Relaxed point defects in Ti2PdAl3 (P63/mmc)

Each is one defect in a periodic cell, named by the atoms that it adds and removes. Nearby atoms may have rearranged, and its site needn't be the most stable one. Unless it was free, the lattice is the bulk crystal's, which may come from another functional.

One Ti vacancy (Al24Pd8Ti15, net moment 18.5 μB), relaxed in r2SCAN:
47
Lattice="-5.2051 0 8.0489 -5.2051 0 -8.0489 5.2051 -9.0154 0" pbc="T T T"
Al -1.343 -8.263 -6.044
Al -2.624 -6.046 -6.046
Al -3.937 -3.74 -6.023
Al -5.205 -1.541 -6.019
Ti 0 -6.01 -4.575
Ti -2.599 -1.502 -4.567
Pd 0 -9.003 -4.029
Pd -2.595 -4.515 -4.031
Ti -2.6 -7.499 -3.477
Ti -5.205 -3.018 -3.455
Al 0 -7.476 -2.012
Al -3.925 -5.273 -2.001
Al -1.273 -5.281 -2.014
Al 1.273 -5.281 -2.014
Al -2.606 -2.974 -2.021
Al -6.536 -0.767 -2.021
Al -3.874 -0.767 -2.021
Al -1.332 -0.764 -2.02
Ti 0 -3.007 -0.551
Ti -2.594 -7.516 -0.549
Ti 2.594 -7.516 -0.549
Ti -5.205 -2.997 -0.549
Pd -2.575 -4.489 0.002
Pd 2.575 -4.489 0.002
Pd -5.205 -0.005 -0.007
Pd 0 -0.037 0.002
Ti 0 -6.006 0.554
Ti -7.815 -1.502 0.552
Ti -2.595 -1.502 0.552
Al -3.862 -8.263 2.005
Al -1.33 -8.248 2.01
Al 1.33 -8.248 2.01
Al -2.581 -6.046 2.003
Al -6.486 -3.721 2.004
Al -3.924 -3.721 2.004
Al -1.268 -3.74 2.026
Al -5.205 -1.536 2.012
Ti 0 -6.015 3.485
Ti -2.606 -1.502 3.481
Pd 0 -9.012 4.022
Pd -2.61 -4.515 4.018
Ti -2.605 -7.499 4.572
Ti -5.205 -3.022 4.561
Al -1.28 -5.273 6.048
Al -2.599 -2.974 6.028
Al -3.873 -0.764 6.029
Al 0 -7.487 6.05

One Pd vacancy (Al24Pd7Ti16, net moment 19.8 μB), relaxed in r2SCAN:
47
Lattice="-5.2051 0 8.0489 -5.2051 0 -8.0489 5.2051 -9.0154 0" pbc="T T T"
Al -1.316 -8.259 -6.162
Al -5.205 -1.511 -6.187
Al -2.597 -6.049 -6.035
Al -3.933 -3.728 -6.048
Ti 0 -6.04 -4.614
Ti -2.622 -1.488 -4.587
Pd -5.205 -0.013 -4.086
Pd -2.623 -4.508 -4.024
Ti -2.622 -7.527 -3.462
Ti -5.205 -3.005 -3.489
Al 0 -7.49 -2.043
Al -3.933 -5.288 -2.001
Al -1.274 -5.277 -2.027
Al 1.274 -5.277 -2.027
Al -2.597 -2.966 -2.013
Al -6.536 -0.761 -2.03
Al -3.874 -0.761 -2.03
Al -1.316 -0.756 -1.886
Ti -2.561 -7.496 -0.569
Ti 2.561 -7.496 -0.569
Ti 0 -3.05 -0.572
Ti -5.205 -3.001 -0.546
Pd -2.603 -4.508 0
Pd 2.603 -4.508 0
Pd -5.205 0 0
Ti 0 -6.014 0.546
Ti -5.205 -5.965 0.572
Ti -7.766 -1.52 0.569
Ti -2.644 -1.52 0.569
Al -3.889 -8.259 1.886
Al -1.331 -8.255 2.03
Al 1.331 -8.255 2.03
Al -2.608 -6.049 2.013
Al -6.479 -3.738 2.027
Al -3.932 -3.738 2.027
Al -1.272 -3.728 2.001
Al -5.205 -1.526 2.043
Ti 0 -6.011 3.489
Ti -2.583 -1.488 3.462
Pd -2.582 -4.508 4.024
Pd 0 -9.002 4.086
Ti -2.583 -7.527 4.587
Ti -5.205 -2.976 4.614
Al -1.272 -5.288 6.048
Al -2.608 -2.966 6.035
Al 0 -7.504 6.187
Al -3.889 -0.756 6.162

One Al vacancy (Al23Pd8Ti16, net moment 21.8 μB), relaxed in r2SCAN:
47
Lattice="-5.2051 0 8.0489 -5.2051 0 -8.0489 5.2051 -9.0154 0" pbc="T T T"
Al -1.325 -8.254 -6.037
Al -2.603 -6.046 -6.037
Al -3.933 -3.73 -6.037
Al -5.205 -1.536 -6.037
Ti -0.039 -6.007 -4.563
Ti -2.603 -1.464 -4.58
Pd -2.603 -4.505 -4.018
Pd -5.185 -0.001 -4.028
Ti -2.603 -7.512 -3.471
Ti -5.202 -3.019 -3.478
Al 0 -7.487 -2.012
Al -3.933 -5.278 -1.999
Al -1.272 -5.278 -1.999
Al 1.272 -5.278 -2.026
Al -2.603 -2.979 -1.994
Al -6.534 -0.777 -2.028
Al -3.876 -0.777 -1.996
Al -1.329 -0.777 -1.996
Ti -2.603 -7.507 -0.564
Ti 2.603 -7.512 -0.553
Ti -5.208 -3.019 -0.546
Ti 0.003 -3.019 -0.546
Pd -2.603 -4.54 0.007
Pd -10.39 -0.001 0.003
Pd -5.225 -0.001 0.003
Ti -5.244 -6.007 0.538
Ti 0.039 -6.007 0.538
Ti -7.808 -1.464 0.556
Ti -2.603 -1.52 0.563
Al 1.325 -8.254 2.012
Al -3.864 -8.075 2.012
Al -1.341 -8.075 2.012
Al -3.922 -3.839 2.012
Al -1.283 -3.839 2.012
Al -6.477 -3.73 2.012
Al -5.205 -1.536 2.012
Ti 0.039 -6.007 3.486
Ti -2.603 -1.52 3.461
Pd -2.603 -4.54 4.017
Pd -5.225 -0.001 4.021
Ti -2.603 -7.507 4.589
Ti -5.208 -3.019 4.571
Al 0 -7.487 6.037
Al -1.272 -5.278 6.023
Al -2.603 -2.979 6.019
Al -3.876 -0.777 6.021
Pd -2.603 -4.505 8.042
